Relaxed structures from a DFT study of a free-standing (0001) film of 6 cation layers cut from wurtzite (P63mc) AlN; 2×2 cell, with 4 × (NH2⁻ added on the positive face and H⁺ added on the negative face) per 33 Å² cell

They can include metastable forms, forms that only their symmetry keeps from distorting, and reference structures, such as a clean host or a free molecule. Many lattices were held, and may come from another functional. Learned potentials proposed many of the starting structures, and made any amorphous part.

A film (24 Al, 12 H and 28 N atoms), relaxed in r2SCAN+rVV10:
64
Lattice="6.2034 0 0 3.1017 5.3723 0 0 0 30.6" pbc="T T F"
H 1.526 0.872 7.012
H 4.627 0.872 7.012
H 3.076 3.558 7.012
H 6.178 3.558 7.012
N 1.525 0.872 8.043
N 4.627 0.872 8.043
N 3.076 3.558 8.043
N 6.178 3.558 8.043
Al 3.076 1.767 8.649
Al 6.178 1.767 8.649
Al 4.627 4.454 8.649
Al 7.729 4.454 8.649
N 3.078 1.767 10.502
N 6.18 1.767 10.502
N 4.629 4.453 10.502
N 7.73 4.453 10.502
Al 1.527 0.872 11.172
Al 4.629 0.872 11.172
Al 3.078 3.558 11.172
Al 6.18 3.558 11.172
N 1.529 0.871 13.021
N 4.631 0.871 13.021
N 3.08 3.558 13.021
N 6.182 3.558 13.021
Al 3.08 1.767 13.685
Al 6.182 1.767 13.685
Al 4.631 4.453 13.685
Al 7.733 4.453 13.685
N 3.081 1.766 15.533
N 6.183 1.766 15.533
N 4.632 4.452 15.533
N 7.734 4.452 15.533
Al 1.531 0.871 16.197
Al 4.632 0.871 16.197
Al 3.082 3.557 16.197
Al 6.183 3.557 16.197
N 1.53 0.87 18.045
N 4.632 0.87 18.045
N 3.081 3.556 18.045
N 6.183 3.556 18.045
Al 3.08 1.766 18.71
Al 6.182 1.766 18.71
Al 4.632 4.452 18.71
Al 7.734 4.452 18.71
N 3.08 1.767 20.559
N 6.182 1.767 20.559
N 4.635 4.454 20.559
N 7.736 4.454 20.559
Al 1.528 0.872 21.215
Al 4.63 0.872 21.215
Al 3.085 3.558 21.214
Al 6.187 3.558 21.214
N 1.43 0.911 23.047
N 4.532 0.911 23.047
N 3.184 3.598 23.047
N 6.286 3.598 23.047
H 4.054 1.725 23.435
H 7.156 1.725 23.435
H 3.662 4.412 23.435
H 6.764 4.412 23.435
H 2.258 0.693 23.587
H 5.36 0.693 23.587
H 2.357 3.379 23.588
H 5.459 3.379 23.588

A film (24 Al, 12 H and 28 N atoms), relaxed in r2SCAN+rVV10:
64
Lattice="6.2034 0 0 3.1017 5.3723 0 0 0 30.5" pbc="T T F"
H 1.551 0.874 6.977
H 4.653 0.874 6.977
H 3.102 3.561 6.977
H 6.203 3.561 6.977
N 1.551 0.875 8.008
N 4.653 0.875 8.008
N 3.102 3.561 8.008
N 6.203 3.561 8.008
Al 3.102 1.77 8.614
Al 6.203 1.77 8.614
Al 4.653 4.456 8.614
Al 7.754 4.456 8.614
N 3.102 1.77 10.467
N 6.203 1.77 10.467
N 4.653 4.456 10.467
N 7.754 4.456 10.467
Al 1.551 0.874 11.136
Al 4.653 0.874 11.136
Al 3.102 3.561 11.136
Al 6.203 3.561 11.136
N 1.551 0.874 12.985
N 4.652 0.874 12.985
N 3.102 3.56 12.985
N 6.203 3.56 12.985
Al 3.102 1.769 13.649
Al 6.203 1.769 13.649
Al 4.652 4.455 13.649
Al 7.754 4.455 13.649
N 3.102 1.767 15.498
N 6.203 1.768 15.498
N 4.653 4.454 15.498
N 7.754 4.454 15.498
Al 1.551 0.872 16.161
Al 4.653 0.872 16.161
Al 3.102 3.558 16.161
Al 6.203 3.559 16.161
N 1.551 0.872 18.01
N 4.653 0.871 18.01
N 3.102 3.557 18.01
N 6.203 3.558 18.01
Al 3.102 1.766 18.674
Al 6.203 1.767 18.674
Al 4.652 4.453 18.674
Al 7.755 4.452 18.674
N 3.103 1.761 20.523
N 6.201 1.768 20.523
N 7.756 4.447 20.523
N 4.65 4.455 20.523
Al 1.543 0.873 21.18
Al 4.651 0.862 21.18
Al 3.101 3.548 21.18
Al 6.196 3.559 21.18
N 1.543 0.842 23.015
N 4.626 0.872 23.015
N 6.195 3.528 23.015
N 3.075 3.559 23.015
H 4.86 0.029 23.521
H 2.461 0.804 23.454
H 0.93 1.465 23.523
H 5.054 1.686 23.455
H 3.31 2.715 23.521
H 7.114 3.49 23.454
H 5.582 4.151 23.523
H 3.502 4.372 23.455

A film (24 Al, 12 H and 28 N atoms), relaxed in r2SCAN+rVV10:
64
Lattice="6.2034 0 0 3.1017 5.3723 0 0 0 30.5" pbc="T T F"
H 1.554 0.9 6.981
H 4.656 0.9 6.981
H 3.105 3.586 6.981
H 6.207 3.586 6.981
N 1.554 0.899 8.012
N 4.656 0.899 8.012
N 3.105 3.586 8.012
N 6.206 3.586 8.012
Al 3.105 1.795 8.618
Al 6.206 1.795 8.618
Al 4.656 4.481 8.618
Al 7.757 4.481 8.618
N 3.105 1.795 10.47
N 6.207 1.795 10.47
N 4.656 4.481 10.47
N 7.758 4.481 10.47
Al 1.554 0.9 11.139
Al 4.656 0.9 11.139
Al 3.105 3.586 11.139
Al 6.207 3.586 11.139
N 1.555 0.9 12.988
N 4.657 0.9 12.988
N 3.106 3.586 12.988
N 6.208 3.586 12.988
Al 3.106 1.796 13.65
Al 6.208 1.796 13.65
Al 4.657 4.482 13.65
Al 7.759 4.482 13.65
N 3.106 1.797 15.498
N 6.208 1.796 15.498
N 4.657 4.483 15.498
N 7.759 4.483 15.498
Al 1.556 0.901 16.16
Al 4.657 0.901 16.16
Al 3.106 3.587 16.16
Al 6.208 3.587 16.16
N 1.556 0.902 18.009
N 4.657 0.903 18.009
N 3.106 3.589 18.009
N 6.208 3.588 18.009
Al 3.106 1.799 18.672
Al 6.208 1.797 18.672
Al 4.658 4.484 18.672
Al 7.759 4.485 18.672
N 3.104 1.802 20.521
N 6.21 1.794 20.521
N 4.659 4.481 20.521
N 7.757 4.488 20.521
Al 1.555 0.895 21.176
Al 4.65 0.906 21.176
Al 3.1 3.592 21.176
Al 6.207 3.581 21.176
N 1.532 0.908 23.012
N 4.65 0.879 23.012
N 3.1 3.566 23.012
N 6.184 3.594 23.012
H 1.767 0.066 23.518
H 5.569 0.84 23.45
H 4.039 1.505 23.518
H 1.958 1.723 23.451
H 6.419 2.752 23.518
H 4.018 3.529 23.45
H 2.486 4.189 23.519
H 6.611 4.409 23.45
